Relaxed surfaces of OBiF3Pb (P4/nmm)

Miller indices refer to the conventional cell with roughly a = 4.0 Å, c = 11.7 Å. A slab's termination, or an adsorbate's site, needn't be the most stable one. Unless it was free, the lattice is the bulk crystal's, which may come from another functional.

A (102) slab (8 Bi, 24 F, 8 O and 8 Pb atoms), relaxed in r2SCAN:
48
Lattice="4.0491 0 0 0 14.3268 0 0 0 26.2766" pbc="T T F"
F 3.037 4.489 7.329
F 1.012 0.734 7.374
F 1.012 8.179 7.466
O 3.037 11.46 7.689
Pb 3.037 1.926 7.995
Pb 1.012 5.634 8.067
Bi 1.012 12.413 8.196
Bi 3.037 9.362 8.362
F 1.012 3.307 8.944
F 3.037 13.955 8.981
O 1.012 10.365 9.146
F 3.037 6.828 9.159
F 3.037 2.023 10.441
F 1.012 12.757 10.419
F 1.012 5.664 10.553
O 3.037 9.187 10.686
Pb 1.012 3.316 11.386
Bi 1.012 10.163 11.421
Pb 3.037 14.001 11.429
Bi 3.037 7.049 11.543
F 1.012 0.861 12.237
O 1.012 8.028 12.238
F 3.037 11.58 12.233
F 3.037 4.524 12.254
F 1.012 3.341 14.044
O 3.037 6.893 14.039
F 1.012 10.397 14.023
F 3.037 14.06 14.04
Bi 1.012 7.872 14.734
Pb 1.012 0.92 14.848
Bi 3.037 4.758 14.856
Pb 3.037 11.605 14.891
O 1.012 5.734 15.591
F 3.037 9.257 15.724
F 1.012 12.898 15.836
F 3.037 2.164 15.857
O 3.037 4.556 17.131
F 1.012 8.093 17.117
F 1.012 0.966 17.296
F 3.037 11.614 17.333
Bi 1.012 5.559 17.914
Bi 3.037 2.508 18.081
Pb 3.037 9.287 18.21
Pb 1.012 12.996 18.282
O 1.012 3.461 18.587
F 3.037 6.742 18.811
F 1.012 10.432 18.947
F 3.037 14.187 18.902

A (101) slab (6 Bi, 18 F, 6 O and 6 Pb atoms), relaxed in r2SCAN:
36
Lattice="4.0491 0 0 0 12.4928 0 0 0 26.0238" pbc="T T F"
F 1.012 1.698 7.346
Pb 3.037 3.056 7.682
F 1.012 4.501 8.153
O 3.037 10.956 8.619
Bi 1.012 11.994 8.829
F 3.037 1.243 9.16
F 1.012 7.605 9.259
Bi 3.037 9.116 9.825
F 3.037 3.868 9.941
Pb 1.012 5.475 10.324
O 1.012 10.235 10.271
F 1.012 0.416 10.869
F 3.037 6.736 11.146
Pb 3.037 1.936 11.574
F 1.012 3.27 12.009
O 3.037 9.523 12.077
Bi 1.012 10.736 12.552
F 3.037 12.222 12.871
F 1.012 6.202 13.153
Bi 3.037 7.688 13.472
O 1.012 8.901 13.947
F 3.037 2.661 14.015
Pb 1.012 3.995 14.45
F 1.012 11.688 14.878
F 3.037 5.515 15.154
Pb 3.037 0.456 15.7
O 3.037 8.189 15.752
F 1.012 2.063 16.082
Bi 1.012 9.308 16.199
F 3.037 10.818 16.765
F 1.012 4.688 16.864
Bi 3.037 6.43 17.195
O 1.012 7.468 17.405
F 3.037 1.43 17.871
Pb 1.012 2.875 18.342
F 3.037 4.232 18.677

A (203) slab (12 Bi, 36 F, 12 O and 12 Pb atoms), relaxed in r2SCAN:
72
Lattice="4.0491 0 0 0 26.5755 0 0 0 26.0625" pbc="T T F"
F 1.012 6.651 7.303
F 3.037 3.072 7.708
Pb 1.012 4.307 8.199
Bi 3.037 7.94 8.179
F 1.012 25.886 8.238
Pb 3.037 0.636 8.723
O 1.012 8.936 8.726
F 3.037 5.868 8.942
O 3.037 22.501 8.943
F 1.012 19.181 9.096
F 1.012 2.035 9.429
Bi 1.012 23.524 9.377
F 3.037 15.44 9.466
Bi 3.037 20.508 9.849
F 1.012 11.636 9.926
Pb 1.012 16.766 9.985
F 3.037 25.068 10.003
O 3.037 8.218 10.37
Pb 3.037 13.08 10.41
O 1.012 21.554 10.528
F 1.012 4.631 10.561
Bi 1.012 9.434 10.789
F 3.037 18.036 10.813
F 3.037 1.029 11.141
F 1.012 14.375 11.104
Bi 3.037 6.218 11.636
F 3.037 10.823 11.623
F 1.012 24.083 11.592
Pb 1.012 2.532 11.853
O 1.012 7.166 12.188
O 3.037 20.608 12.219
F 3.037 3.816 12.433
F 1.012 17.001 12.425
Pb 3.037 25.482 12.469
F 3.037 13.46 12.808
Bi 1.012 21.652 12.814
Bi 3.037 18.544 13.248
F 1.012 0.16 13.254
F 1.012 9.804 13.63
Pb 1.012 14.714 13.593
F 3.037 23.194 13.638
O 1.012 19.588 13.844
O 3.037 6.454 13.874
Pb 3.037 11.088 14.21
F 1.012 2.797 14.44
Bi 1.012 7.402 14.427
F 3.037 16.112 14.471
F 1.012 12.591 14.921
F 3.037 25.821 14.959
F 1.012 22.16 15.249
Bi 3.037 4.186 15.274
F 3.037 8.989 15.501
O 3.037 18.642 15.535
Pb 1.012 0.54 15.653
O 1.012 5.402 15.693
F 3.037 1.984 16.136
F 1.012 15.128 16.059
Pb 3.037 23.429 16.078
Bi 1.012 19.688 16.213
F 3.037 11.585 16.634
F 1.012 24.756 16.597
Bi 3.037 16.672 16.686
F 3.037 21.015 16.967
F 1.012 7.752 17.121
O 1.012 17.695 17.119
O 3.037 4.684 17.337
Pb 1.012 12.984 17.34
F 3.037 14.309 17.824
Bi 1.012 5.68 17.884
Pb 3.037 9.313 17.863
F 1.012 10.548 18.355
F 3.037 6.969 18.76

A (100) slab (6 Bi, 18 F, 6 O and 6 Pb atoms), relaxed in r2SCAN:
36
Lattice="4.0491 0 0 0 11.8184 0 0 0 24.5827" pbc="T T F"
Pb 1.012 4.244 7.227
F 3.037 5.655 7.235
F 3.037 8.883 7.208
F 3.037 2.739 7.301
Bi 1.012 10.519 7.444
O 3.037 11.586 7.514
F 1.012 5.802 9.038
Pb 3.037 7.313 8.988
Bi 3.037 1.177 9.122
F 1.012 9.02 9.055
F 1.012 2.976 9.156
O 1.012 11.805 9.235
F 3.037 8.899 11.22
F 3.037 5.897 11.257
F 3.037 2.86 11.395
Pb 1.012 4.371 11.374
Bi 1.012 10.585 11.391
O 3.037 11.777 11.351
O 1.012 0.042 13.231
Bi 3.037 1.234 13.192
Pb 3.037 7.447 13.209
F 1.012 8.958 13.188
F 1.012 5.921 13.326
F 1.012 2.92 13.363
O 3.037 0.013 15.348
F 3.037 8.843 15.427
F 3.037 2.798 15.527
F 3.037 6.016 15.545
Bi 1.012 10.642 15.461
Pb 1.012 4.506 15.595
O 1.012 0.232 17.069
Bi 3.037 1.3 17.138
F 1.012 6.164 17.348
F 1.012 9.079 17.282
F 1.012 2.935 17.375
Pb 3.037 7.575 17.356
